Relaxed crystal structures

MgMn2O4 (Imma), relaxed in r2SCAN+U:
{"group": "Imma", "cell": {"a": 5.896, "b": 5.952, "c": 8.482}, "sites": [["Mn", "4e", 0, 0.25, 0.1127], ["Mg", "4b", 0, 0, 0.5], ["Mn", "4d", 0.25, 0.25, 0.75], ["O", "8h", 0, 0.9669, 0.2529], ["O", "8i", 0.2678, 0.25, 0.9714]]}

CuMn2O4 (Imma), relaxed in r2SCAN+U:
{"group": "Imma", "cell": {"a": 5.774, "b": 5.701, "c": 9.13}, "sites": [["Mn", "4e", 0, 0.25, 0.101], ["Cu", "4b", 0, 0, 0.5], ["Mn", "4d", 0.25, 0.25, 0.75], ["O", "8h", 0, 0.9731, 0.2401], ["O", "8i", 0.2732, 0.25, 0.9617]]}
